Relaxed structures from a DFT study of interstitial O near the interface of ZrO2/SiO2 on Si(001)

They can include metastable forms and reference structures, such as a clean host or a free molecule. Learned potentials proposed many of the starting structures, and made any amorphous part.

A periodic cell (H4O131Si122Zr33, charge -2), relaxed in r2SCAN:
290
Lattice="10.8885 0 0 0 10.8885 0 1.0815 -0.3679 38.1182" pbc="T T T"
O 3.046 8.213 0.007
O 2.901 2.723 0.229
Si 4.09 3.839 0.312
O 8.34 8.093 0.27
Si 9.489 9.243 0.275
Si 2.017 7.011 0.412
Si 1.633 1.725 0.451
Si 7.553 1.76 0.537
Si 7.214 6.953 0.528
Si 4.124 9.356 0.455
Si 9.216 3.556 0.634
Si 2.852 0.03 1.646
Si 0.264 8.126 1.574
Si 8.514 0 1.729
Si 5.723 2.742 1.661
Si 3.064 5.438 1.754
Si 8.327 5.358 1.824
Si 5.657 8.177 1.789
Si 0.129 2.741 1.893
Si 4.306 1.355 3
Si 9.804 6.772 3.026
Si 1.55 9.509 3.031
Si 1.591 4.137 3.104
Si 7.063 9.56 3.077
Si 9.803 1.271 3.224
Si 6.953 4.069 3.185
Si 4.362 6.784 3.168
Si 5.654 0.007 4.419
Si 2.957 2.713 4.407
Si 8.425 8.145 4.401
Si 2.931 8.168 4.425
Si 8.373 2.682 4.478
Si 0.237 5.468 4.472
Si 0.275 10.812 4.527
Si 5.667 5.437 4.563
Si 1.628 1.349 5.821
Si 7.001 1.342 5.823
Si 4.271 4.058 5.84
Si 9.756 4.069 5.812
Si 1.585 6.824 5.822
Si 7.077 6.811 5.837
Si 4.306 9.522 5.8
Si 9.753 9.475 5.834
Si 2.968 -0.005 7.199
Si 8.379 -0.027 7.157
Si 0.234 2.704 7.171
Si 5.654 2.708 7.182
Si 2.926 5.448 7.176
Si 8.411 5.427 7.201
Si 0.221 8.136 7.207
Si 5.679 8.165 7.176
Si 9.733 1.338 8.521
Si 1.577 4.091 8.538
Si 7.017 4.061 8.543
Si 4.308 6.787 8.536
Si 1.584 9.508 8.543
Si 7.041 9.523 8.548
Si 4.326 1.36 8.568
Si 9.759 6.783 8.582
Si 5.704 0.005 9.914
Si 11.071 -0.042 9.88
Si 8.364 2.685 9.902
Si 2.965 2.76 9.89
Si 5.662 5.422 9.908
Si 11.108 5.414 9.935
Si 2.96 8.158 9.903
Si 8.38 8.153 9.925
Si 1.568 1.361 11.135
Si 4.358 9.52 11.245
Si 7.035 1.339 11.338
Si 4.33 4.083 11.325
Si 9.697 4.057 11.259
Si 1.593 6.795 11.267
Si 7.002 6.791 11.272
Si 9.717 9.514 11.317
Si 2.971 0.064 12.465
Si 11.07 2.63 12.511
Si 8.344 5.434 12.636
Si 11.113 8.143 12.632
Si 8.336 -0.061 12.747
Si 5.688 2.71 12.719
Si 2.975 5.493 12.657
Si 5.687 8.164 12.67
Si 1.546 4.026 13.782
Si 1.67 9.575 13.801
Si 4.284 1.297 13.995
Si 9.777 1.294 14.002
Si 9.729 6.793 13.994
Si 7.017 4.104 14.103
Si 4.266 6.907 14.089
Si 7.001 9.457 14.198
Si 2.627 2.495 15.15
Si 10.948 5.17 15.138
Si 0.552 0.139 15.229
Si 8.726 2.943 15.275
Si 3.287 8.752 15.279
Si 5.102 10.38 15.294
Si 5.838 5.754 15.38
Si 8.233 7.835 15.521
O 1.558 1.358 15.615
O 9.861 4.056 15.712
O 7.053 6.75 15.84
H 0.87 5.808 16.195
O 3.017 3.235 16.529
O 8.168 2.188 16.604
O 11.242 10.236 16.643
H 5.39 -0.083 16.692
O 5.022 5.404 16.74
O 2.51 8.624 16.737
O 8.922 8.167 16.967
Si 1.331 9.353 17.628
O 6.43 3.596 17.866
O 9.985 5.961 17.913
Si 7.813 2.771 18.091
Si 2.501 3.354 18.073
O 1.001 4.017 18.095
Si 5.241 4.654 18.164
Si 9.783 7.543 18.227
O 11.247 8.236 18.265
O 9.167 3.564 18.531
O 3.77 4.183 18.689
Si 10.448 4.585 18.679
O 2.472 1.913 18.76
O 2.068 10.236 18.752
O 7.366 1.597 19.066
O 5.86 5.614 19.294
O 9.003 7.785 19.632
Si 2.054 0.674 19.724
O 6.479 10.17 20.005
O 11.426 0.903 20.193
O 10.691 4.959 20.204
Si 7.426 0.583 20.326
O 8.992 0.175 20.436
Si 6.294 5.285 20.833
O 3.019 0.564 20.996
O 7.753 4.682 21.087
Si 10.18 0.966 21.21
Si 9.212 8.086 21.235
Zr 5.885 8.896 21.392
O 9.826 2.514 21.506
O 5.217 4.224 21.456
O 6.257 6.763 21.5
O 10.411 9.055 21.52
O 7.029 1.236 21.734
O 3.176 5.783 21.729
Zr 9.674 4.447 21.811
O 4.023 8.283 21.889
O 7.835 8.656 21.999
O 9.352 6.69 22.106
O 2.845 3.149 22.269
Si 3.852 4.411 22.278
O 1.444 7.687 22.283
Si 2.929 7.215 22.44
O 10.517 0.366 22.686
O 5.252 10.387 22.668
Zr 3.201 1.081 22.957
O 11.247 4.707 23.146
Zr 11.481 9.305 23.224
Zr 7.561 6.694 23.308
O 2.48 10.001 23.385
Zr 6.555 0.886 23.662
O 4.951 2.063 23.696
O 1.484 1.76 23.815
O 6.43 5.101 23.841
O 3.818 4.662 23.913
O 8.822 4.888 23.889
O 5.84 7.683 24.048
O 8.473 2.019 24.093
O 3.306 7.248 24.098
Zr 1.822 3.789 24.234
Zr 4.368 9.24 24.225
Zr 10.414 1.426 24.562
Zr 10.415 6.038 24.679
O 11.417 7.858 24.744
O 8.675 7.455 24.794
Zr 7.51 3.66 25.023
O 6.195 10.143 24.966
O 10.732 10.391 25.009
O 3.719 0.417 25.133
Zr 5.006 5.997 25.06
O 1.394 5.507 25.375
O 11.044 3.163 25.479
O 6.6 1.685 25.664
O 5.625 4.102 25.939
O 2.765 3.039 25.989
Zr 4.642 2.287 26.097
Zr 2.08 7.303 26.053
O 3.693 8.793 26.096
O 6.678 6.261 26.407
O 9.804 5.989 26.557
O 8.49 9.685 26.552
O 3.721 6.104 26.655
Zr 8.274 7.548 26.847
O 1.394 0.815 26.882
O 9.824 1.31 26.92
O 8.053 3.699 26.921
Zr 6.683 10.536 26.898
Zr 10.408 10.146 27.04
Zr 2.967 10.514 26.971
O 1.366 9.068 27.057
Zr 1.099 2.772 27.341
O 4.766 0.665 27.47
O 6.409 8.705 27.726
Zr 6.542 4.815 27.931
O 1.372 6.557 27.954
O 10.003 8.091 27.954
O 5.154 3.139 28.137
O 7.371 0.958 28.323
O 10.439 3.892 28.278
Zr 8.922 2.403 28.386
O 2.429 3.851 28.478
O 8.174 6.088 28.54
Zr 3.242 5.824 28.706
Zr 10.17 5.921 28.672
O 5.305 6.106 29.009
O 2.571 10.282 29.01
Zr 1.174 8.488 29.121
O 10.697 10.301 29.086
O 3.26 7.829 29.174
Zr 5.709 1.661 29.39
O 1.016 1.941 29.47
O 7.36 3.392 29.494
Zr 5.508 8.181 29.503
O 5.329 10.422 29.751
O 3.827 1.565 30.161
O 11.088 7.057 30.232
O 9.353 1.845 30.329
Zr 2.454 3.038 30.375
O 7.179 8.09 30.516
O 2.902 5.158 30.576
Zr 10.995 0.527 30.701
Zr 3.522 10.379 30.705
O 9.641 4.611 30.961
O 1.22 9.378 31.066
O 4.569 8.645 31.326
O 5.947 2.478 31.437
Zr 8.016 3.281 31.471
O 2.007 0.929 31.825
O 1.153 3.7 31.905
Si 7.684 8.416 32.005
Si 10.672 4.522 32.179
O 9.195 7.942 32.225
Zr 11.193 7.94 32.245
O 3.638 3.459 32.253
O 7.124 4.946 32.257
O 9.97 0.024 32.397
O 7.499 9.993 32.365
O 2.483 7.267 32.507
O 7.995 1.743 32.749
Si 4.923 2.618 32.691
Zr 2.614 5.245 32.669
O 11.295 5.884 32.777
Si 8.487 0.235 33.009
O 6.626 7.613 33.024
O 4.301 1.175 33.142
O 3.171 9.89 33.071
Si 2.781 0.545 33.22
O 4.796 5.988 33.196
Zr 4.122 8.053 33.237
O 9.898 3.654 33.349
Si 6.444 5.964 33.282
O 5.525 3.318 34.056
O 11.177 8.702 34.126
O 1.929 0.897 34.52
O 8.299 0.064 34.651
O 2.449 5.2 34.655
O 7.225 5.785 34.721
Si 10.058 3.472 34.973
O 3.439 7.62 35.138
O 11.577 2.964 35.401
O 8.887 2.484 35.472
O 9.255 7.455 35.475
Si 10.76 8.117 35.546
O 3.565 2.56 35.597
Si 5.193 2.796 35.564
O 9.655 4.905 35.605
Si 7.892 1.221 35.697
O 6.28 1.569 35.73
Si 2.017 2.018 35.674
Si 8.492 6.045 35.693
Si 2.448 6.452 35.668
O 11.823 6.974 35.973
O 5.513 3.781 36.845
O 10.805 9.205 36.81
O 1.922 1.275 37.129
O 2.843 5.847 37.149
O 8.232 0.729 37.211
O 7.841 6.009 37.198
H 5.856 9.556 37.363
H 10.824 3.648 37.458

A periodic cell (H4O131Si122Zr33), relaxed in r2SCAN:
290
Lattice="10.8885 0 0 0 10.8885 0 1.0815 -0.3679 38.1182" pbc="T T T"
O 2.876 2.714 0.169
O 8.329 8.096 0.231
Si 4.05 3.845 0.319
Si 9.469 9.256 0.306
Si 1.611 1.718 0.436
Si 1.998 7.011 0.411
Si 4.102 9.349 0.434
Si 7.22 6.946 0.527
Si 7.535 1.788 0.578
Si 9.203 3.568 0.626
Si 2.839 0.028 1.63
Si 0.251 8.13 1.577
Si 8.489 0.01 1.744
Si 5.693 2.761 1.67
Si 3.038 5.441 1.757
Si 8.326 5.365 1.831
Si 5.642 8.173 1.762
Si 0.118 2.746 1.875
Si 4.285 1.359 2.993
Si 9.795 6.779 3.033
Si 1.542 9.516 3.026
Si 1.57 4.138 3.103
Si 7.038 9.557 3.07
Si 9.796 1.282 3.22
Si 6.94 4.083 3.185
Si 4.352 6.789 3.157
Si 5.638 0.012 4.41
Si 2.942 2.719 4.401
Si 2.924 8.176 4.416
Si 8.411 8.153 4.397
Si 8.362 2.691 4.472
Si 0.226 5.474 4.473
Si 0.267 10.823 4.521
Si 5.656 5.45 4.559
Si 6.99 1.348 5.811
Si 1.617 1.358 5.818
Si 4.261 4.066 5.829
Si 9.743 4.078 5.809
Si 1.579 6.833 5.814
Si 7.066 6.823 5.833
Si 4.295 9.531 5.795
Si 9.743 9.486 5.824
Si 8.371 -0.016 7.146
Si 2.96 0.006 7.192
Si 0.226 2.716 7.164
Si 5.646 2.718 7.169
Si 8.402 5.439 7.195
Si 2.921 5.458 7.166
Si 0.214 8.148 7.194
Si 5.671 8.179 7.169
Si 9.726 1.35 8.509
Si 1.571 4.104 8.527
Si 7.007 4.072 8.531
Si 4.303 6.798 8.525
Si 1.577 9.519 8.532
Si 7.036 9.536 8.539
Si 4.322 1.371 8.557
Si 9.752 6.798 8.572
Si 5.702 0.018 9.903
Si 11.065 -0.03 9.866
Si 8.357 2.698 9.886
Si 2.963 2.775 9.876
Si 5.657 5.436 9.897
Si 11.105 5.434 9.921
Si 2.958 8.17 9.89
Si 8.376 8.168 9.916
Si 1.568 1.372 11.115
Si 9.69 4.075 11.235
Si 4.358 9.531 11.232
Si 7.035 1.353 11.324
Si 4.326 4.098 11.312
Si 1.592 6.814 11.255
Si 6.996 6.806 11.263
Si 9.714 9.53 11.307
Si 2.972 0.078 12.444
Si 11.067 2.649 12.478
Si 2.972 5.511 12.644
Si 8.344 5.45 12.619
Si 11.118 8.167 12.62
Si 8.338 -0.042 12.736
Si 5.688 2.724 12.7
Si 5.685 8.18 12.665
Si 1.538 4.037 13.754
Si 1.673 9.602 13.795
Si 4.287 1.307 13.971
Si 9.788 1.322 13.977
Si 9.738 6.809 13.972
Si 7.018 4.114 14.082
Si 4.257 6.924 14.083
Si 7.007 9.479 14.191
Si 2.635 2.514 15.109
Si 10.946 5.18 15.115
Si 0.564 0.184 15.212
Si 8.735 2.963 15.249
Si 5.85 5.773 15.348
Si 3.286 8.776 15.272
Si 5.104 10.399 15.283
Si 8.246 7.846 15.496
O 1.576 1.39 15.652
O 9.855 4.081 15.728
O 7.067 6.763 15.811
H 0.855 5.813 16.189
O 3.069 3.323 16.451
O 8.194 2.193 16.588
O 11.21 10.258 16.618
H 5.383 -0.055 16.683
O 5.081 5.439 16.747
O 2.504 8.668 16.744
O 8.921 8.122 16.976
Si 1.296 9.377 17.593
O 6.491 3.618 17.893
Si 2.594 3.391 17.997
O 10.034 5.939 18.006
Si 7.859 2.767 18.066
O 1.072 3.997 18.102
Si 5.304 4.686 18.15
Si 9.79 7.529 18.224
O 11.233 8.259 18.272
O 2.666 1.915 18.627
O 9.23 3.511 18.558
O 3.829 4.223 18.674
Si 10.512 4.53 18.671
O 1.969 10.277 18.758
O 7.412 1.605 19.07
O 5.926 5.624 19.315
Si 2.064 0.779 19.591
O 9.001 7.77 19.649
O 11.449 1.288 19.96
O 6.616 10.171 20.041
O 10.753 4.801 20.239
Si 7.509 0.625 20.338
O 9.102 0.306 20.482
Si 6.36 5.266 20.835
O 2.934 0.611 20.939
Si 10.367 1.067 21.114
O 7.817 4.637 21.116
Si 9.203 8.055 21.239
Zr 5.954 8.892 21.376
O 5.278 4.217 21.473
O 6.331 6.738 21.532
O 10.383 9.026 21.563
O 7.071 1.257 21.749
O 3.241 5.811 21.696
Zr 9.726 4.514 21.845
O 9.996 2.456 21.932
O 4.099 8.3 21.919
O 9.352 6.661 22.117
O 7.859 8.64 22.054
O 2.861 3.188 22.215
Si 3.886 4.424 22.236
O 1.519 7.726 22.209
O 11.005 0.33 22.415
Si 2.993 7.23 22.418
O 5.281 10.396 22.657
Zr 3.204 1.093 22.859
O 11.292 4.807 23.203
Zr 0.663 9.277 23.168
Zr 7.576 6.69 23.348
O 2.555 10.013 23.412
Zr 6.533 0.919 23.654
O 4.898 2.049 23.72
O 1.612 1.839 23.831
O 3.838 4.68 23.883
O 6.449 5.089 23.871
Zr 10.42 1.595 24.045
O 8.84 4.893 23.968
O 8.385 2.042 24.11
O 3.314 7.255 24.09
O 5.865 7.682 24.078
Zr 1.878 3.851 24.24
Zr 4.406 9.255 24.222
O 11.411 7.865 24.727
O 10.628 -0.225 24.84
Zr 10.397 6.029 24.798
O 8.696 7.466 24.85
Zr 5.014 6 25.046
O 6.242 10.156 24.962
Zr 7.495 3.671 25.09
O 3.748 0.383 25.256
O 10.998 3.12 25.361
O 1.366 5.508 25.522
O 6.56 1.692 25.713
O 2.724 3.083 26.03
O 5.587 4.09 25.964
Zr 4.583 2.262 26.125
Zr 2.082 7.36 26.052
O 3.709 8.747 26.121
O 6.678 6.27 26.419
O 3.711 6.049 26.61
O 8.594 9.753 26.607
O 9.76 5.99 26.68
Zr 8.276 7.582 26.869
Zr 10.489 10.438 26.895
Zr 6.771 10.617 26.868
O 7.987 3.736 27.012
O 1.252 9.154 26.973
Zr 3.03 10.442 27.034
O 1.498 0.813 27.052
O 9.949 1.489 27.153
Zr 0.949 2.753 27.257
O 4.795 0.662 27.557
O 6.494 8.771 27.72
Zr 6.458 4.845 27.95
O 1.714 6.847 28.064
O 9.93 7.949 28.13
O 5.01 3.231 28.214
O 10.406 3.93 28.336
O 7.35 1.03 28.354
Zr 8.888 2.493 28.539
Zr 3.223 5.536 28.543
O 2.281 3.747 28.553
O 7.991 6.127 28.649
Zr 9.94 5.886 28.877
O 5.156 6.273 28.936
O 2.824 9.547 28.995
O 10.589 10.331 29.033
Zr 11.694 8.527 29.118
Zr 5.672 1.689 29.4
O 0.891 1.843 29.554
O 7.254 3.424 29.557
Zr 5.776 8.217 29.559
O 5.437 10.374 29.9
O 3.743 1.37 30.043
O 10.977 7.026 30.286
Zr 2.38 2.803 30.429
O 2.355 5.846 30.407
O 9.249 1.878 30.451
O 3.438 4.851 30.614
O 7.372 8.095 30.595
Zr 3.573 10.224 30.699
Zr 10.866 0.468 30.772
O 9.527 4.674 30.907
O 1.009 9.389 31.048
O 4.423 8.368 31.106
O 5.781 2.545 31.428
Zr 7.897 3.262 31.563
O 1.088 3.791 31.747
O 1.961 0.89 31.817
Si 10.583 4.54 32.112
Si 7.697 8.39 32.151
O 7.083 4.962 32.272
O 3.418 3.273 32.412
O 9.174 7.889 32.439
Zr 11.176 7.922 32.359
O 9.845 0.058 32.466
O 7.419 9.95 32.465
O 2.406 7.262 32.624
Zr 2.533 5.206 32.661
O 7.782 1.701 32.785
Si 4.826 2.579 32.752
O 11.213 5.853 32.802
O 3.203 9.834 32.896
O 6.52 7.592 33.023
Si 8.364 0.234 33.096
O 4.326 1.07 33.129
Si 2.788 0.487 33.189
O 9.828 3.584 33.232
O 4.743 5.932 33.201
Si 6.389 5.933 33.327
Zr 4.102 7.974 33.259
O 5.47 3.314 34.063
O 11.178 8.763 34.163
O 1.963 0.774 34.514
O 2.413 5.212 34.612
O 8.218 0.057 34.718
O 7.208 5.801 34.73
Si 10.02 3.429 34.893
O 3.463 7.592 35.114
O 11.538 2.876 35.263
O 8.821 2.49 35.403
O 3.509 2.546 35.544
O 9.668 4.897 35.465
O 9.263 7.454 35.46
Si 1.983 1.95 35.641
Si 5.134 2.806 35.592
Si 10.747 8.15 35.584
Si 7.83 1.243 35.746
Si 8.512 6.034 35.683
Si 2.435 6.442 35.672
O 6.222 1.583 35.75
O 11.827 6.999 35.936
O 5.45 3.815 36.837
O 10.8 9.225 36.829
O 1.883 1.257 37.105
O 2.83 5.839 37.13
O 8.209 0.779 37.237
O 7.901 5.952 37.186
H 5.826 9.547 37.333
H 10.763 3.628 37.414
O 4.103 7.839 38.086

A periodic cell (H4O131Si122Zr33), relaxed in r2SCAN:
290
Lattice="10.8885 0 0 0 10.8885 0 1.0815 -0.3679 38.1182" pbc="T T T"
O 2.876 2.715 0.169
O 8.33 8.097 0.231
Si 4.05 3.845 0.319
Si 9.469 9.256 0.306
Si 1.611 1.719 0.436
Si 1.999 7.012 0.41
Si 4.103 9.35 0.434
Si 7.221 6.946 0.527
Si 7.536 1.788 0.578
Si 9.203 3.568 0.626
Si 2.839 0.029 1.63
Si 0.251 8.13 1.577
Si 8.49 0.01 1.744
Si 5.694 2.762 1.67
Si 3.038 5.442 1.757
Si 8.327 5.366 1.831
Si 5.643 8.172 1.762
Si 0.119 2.747 1.875
Si 4.285 1.359 2.994
Si 9.796 6.779 3.033
Si 1.543 9.516 3.026
Si 1.571 4.138 3.103
Si 7.039 9.557 3.07
Si 9.796 1.283 3.22
Si 6.94 4.083 3.185
Si 4.353 6.79 3.157
Si 5.639 0.012 4.41
Si 2.943 2.719 4.402
Si 2.925 8.177 4.417
Si 8.411 8.154 4.397
Si 8.362 2.692 4.472
Si 0.227 5.474 4.473
Si 0.268 10.823 4.52
Si 5.657 5.451 4.56
Si 6.991 1.348 5.811
Si 1.618 1.358 5.818
Si 4.262 4.066 5.829
Si 9.744 4.079 5.809
Si 1.58 6.833 5.814
Si 7.067 6.823 5.834
Si 4.295 9.531 5.795
Si 9.744 9.486 5.824
Si 8.372 -0.016 7.146
Si 2.961 0.006 7.193
Si 0.226 2.716 7.164
Si 5.647 2.718 7.169
Si 8.403 5.439 7.196
Si 2.921 5.458 7.166
Si 0.215 8.148 7.194
Si 5.672 8.179 7.169
Si 9.726 1.35 8.509
Si 1.571 4.104 8.527
Si 7.008 4.072 8.531
Si 4.304 6.798 8.525
Si 1.578 9.518 8.532
Si 7.037 9.536 8.539
Si 4.323 1.371 8.558
Si 9.753 6.798 8.572
Si 5.703 0.018 9.903
Si 11.066 -0.03 9.866
Si 8.358 2.698 9.886
Si 2.964 2.775 9.876
Si 5.658 5.436 9.897
Si 11.106 5.434 9.921
Si 2.959 8.17 9.89
Si 8.377 8.167 9.916
Si 1.568 1.372 11.115
Si 9.691 4.075 11.236
Si 4.359 9.531 11.232
Si 7.036 1.353 11.325
Si 4.327 4.098 11.312
Si 1.593 6.813 11.255
Si 6.997 6.806 11.263
Si 9.715 9.53 11.307
Si 2.973 0.077 12.444
Si 11.068 2.649 12.478
Si 2.973 5.51 12.645
Si 8.345 5.45 12.619
Si 11.119 8.167 12.62
Si 8.339 -0.043 12.736
Si 5.689 2.724 12.7
Si 5.686 8.18 12.665
Si 1.538 4.037 13.754
Si 1.674 9.602 13.795
Si 4.288 1.306 13.971
Si 9.789 1.321 13.977
Si 9.739 6.808 13.972
Si 7.019 4.114 14.083
Si 4.258 6.924 14.083
Si 7.007 9.478 14.191
Si 2.635 2.514 15.11
Si 10.947 5.179 15.116
Si 0.564 0.183 15.212
Si 8.736 2.963 15.249
Si 5.851 5.773 15.349
Si 3.286 8.776 15.272
Si 5.104 10.398 15.284
Si 8.247 7.846 15.496
O 1.577 1.389 15.652
O 9.856 4.08 15.728
O 7.068 6.762 15.812
H 0.855 5.813 16.19
O 3.07 3.322 16.451
O 8.194 2.192 16.588
O 11.21 10.257 16.618
H 5.383 -0.056 16.683
O 5.081 5.44 16.747
O 2.505 8.667 16.744
O 8.921 8.123 16.976
Si 1.296 9.377 17.593
O 6.489 3.616 17.892
Si 2.593 3.392 17.997
O 10.034 5.94 18.006
Si 7.858 2.767 18.065
O 1.071 3.997 18.1
Si 5.304 4.686 18.15
Si 9.791 7.53 18.224
O 11.234 8.259 18.272
O 2.666 1.917 18.628
O 9.228 3.513 18.557
O 3.829 4.224 18.673
Si 10.512 4.53 18.67
O 1.97 10.277 18.757
O 7.413 1.605 19.07
O 5.927 5.622 19.314
Si 2.064 0.779 19.591
O 9.001 7.77 19.648
O 11.448 1.287 19.959
O 6.616 10.171 20.041
O 10.753 4.8 20.238
Si 7.508 0.625 20.338
O 9.101 0.305 20.484
Si 6.36 5.265 20.835
O 2.934 0.611 20.939
Si 10.367 1.066 21.115
O 7.817 4.636 21.116
Si 9.204 8.055 21.238
Zr 5.954 8.891 21.375
O 5.278 4.216 21.473
O 6.332 6.738 21.531
O 10.383 9.026 21.563
O 7.07 1.258 21.748
O 3.24 5.81 21.695
Zr 9.727 4.513 21.844
O 9.997 2.455 21.932
O 4.099 8.299 21.919
O 9.352 6.66 22.115
O 7.859 8.64 22.054
O 2.86 3.187 22.215
Si 3.886 4.423 22.235
O 1.519 7.726 22.209
O 11.006 0.33 22.415
Si 2.993 7.229 22.418
O 5.282 10.395 22.657
Zr 3.204 1.093 22.859
O 11.292 4.808 23.203
Zr 0.664 9.276 23.168
Zr 7.577 6.69 23.347
O 2.555 10.013 23.412
Zr 6.532 0.92 23.654
O 4.897 2.048 23.719
O 1.612 1.839 23.832
O 3.838 4.68 23.883
O 6.449 5.089 23.87
Zr 10.42 1.595 24.045
O 8.841 4.893 23.968
O 8.385 2.042 24.11
O 3.314 7.254 24.089
O 5.865 7.681 24.077
Zr 1.878 3.851 24.24
Zr 4.406 9.254 24.221
O 11.412 7.865 24.727
O 10.628 -0.226 24.84
Zr 10.397 6.029 24.797
O 8.696 7.466 24.849
Zr 5.014 6 25.045
O 6.241 10.156 24.962
Zr 7.495 3.671 25.088
O 3.747 0.383 25.256
O 10.997 3.12 25.36
O 1.366 5.508 25.522
O 6.559 1.692 25.712
O 2.723 3.084 26.03
O 5.587 4.091 25.963
Zr 4.583 2.263 26.126
Zr 2.082 7.361 26.052
O 3.709 8.747 26.12
O 6.678 6.27 26.418
O 3.712 6.049 26.609
O 8.594 9.753 26.606
O 9.759 5.99 26.68
Zr 8.276 7.582 26.868
Zr 10.488 10.439 26.895
Zr 6.77 10.616 26.868
O 7.987 3.736 27.011
O 1.252 9.155 26.972
Zr 3.03 10.443 27.032
O 1.498 0.814 27.052
O 9.949 1.49 27.152
Zr 0.949 2.753 27.256
O 4.795 0.662 27.557
O 6.494 8.771 27.719
Zr 6.458 4.845 27.948
O 1.715 6.847 28.064
O 9.93 7.949 28.129
O 5.01 3.23 28.212
O 10.405 3.931 28.336
O 7.35 1.031 28.353
Zr 8.888 2.494 28.538
Zr 3.223 5.535 28.542
O 2.28 3.747 28.554
O 7.99 6.128 28.648
Zr 9.939 5.887 28.877
O 5.157 6.273 28.935
O 2.823 9.547 28.995
O 10.588 10.331 29.033
Zr 11.694 8.527 29.117
Zr 5.673 1.689 29.4
O 0.89 1.843 29.554
O 7.253 3.425 29.556
Zr 5.776 8.216 29.559
O 5.438 10.375 29.899
O 3.743 1.371 30.043
O 10.977 7.026 30.286
Zr 2.379 2.803 30.429
O 2.361 5.849 30.407
O 9.248 1.879 30.451
O 3.439 4.85 30.614
O 7.372 8.096 30.594
Zr 3.573 10.225 30.698
Zr 10.865 0.469 30.771
O 9.526 4.676 30.907
O 1.008 9.391 31.048
O 4.424 8.369 31.106
O 5.78 2.547 31.427
Zr 7.897 3.263 31.562
O 1.087 3.795 31.744
O 1.96 0.892 31.817
Si 10.582 4.543 32.112
Si 7.697 8.392 32.151
O 7.083 4.964 32.272
O 3.416 3.274 32.414
O 9.174 7.891 32.438
Zr 11.175 7.923 32.359
O 9.845 0.06 32.466
O 7.419 9.952 32.464
O 2.406 7.264 32.624
Zr 2.533 5.208 32.66
O 7.781 1.703 32.785
Si 4.825 2.58 32.752
O 11.212 5.855 32.802
O 3.202 9.835 32.895
O 6.52 7.594 33.023
Si 8.364 0.236 33.096
O 4.326 1.071 33.128
Si 2.787 0.489 33.188
O 9.828 3.585 33.231
O 4.743 5.933 33.2
Si 6.389 5.935 33.327
Zr 4.101 7.976 33.259
O 5.47 3.314 34.063
O 11.178 8.765 34.163
O 1.963 0.775 34.514
O 2.413 5.215 34.611
O 8.217 0.058 34.717
O 7.207 5.803 34.73
Si 10.019 3.431 34.892
O 3.463 7.594 35.113
O 11.538 2.877 35.263
O 8.82 2.492 35.402
O 3.509 2.547 35.544
O 9.667 4.898 35.464
O 9.263 7.455 35.46
Si 1.983 1.951 35.64
Si 5.134 2.807 35.593
Si 10.747 8.151 35.584
Si 7.83 1.244 35.746
Si 8.512 6.035 35.683
Si 2.435 6.444 35.671
O 6.222 1.585 35.752
O 11.827 7 35.936
O 5.449 3.816 36.837
O 10.8 9.226 36.829
O 1.883 1.259 37.104
O 2.831 5.84 37.129
O 8.21 0.78 37.237
O 7.902 5.952 37.187
H 5.827 9.547 37.334
H 10.763 3.627 37.413
O 4.104 7.84 38.086
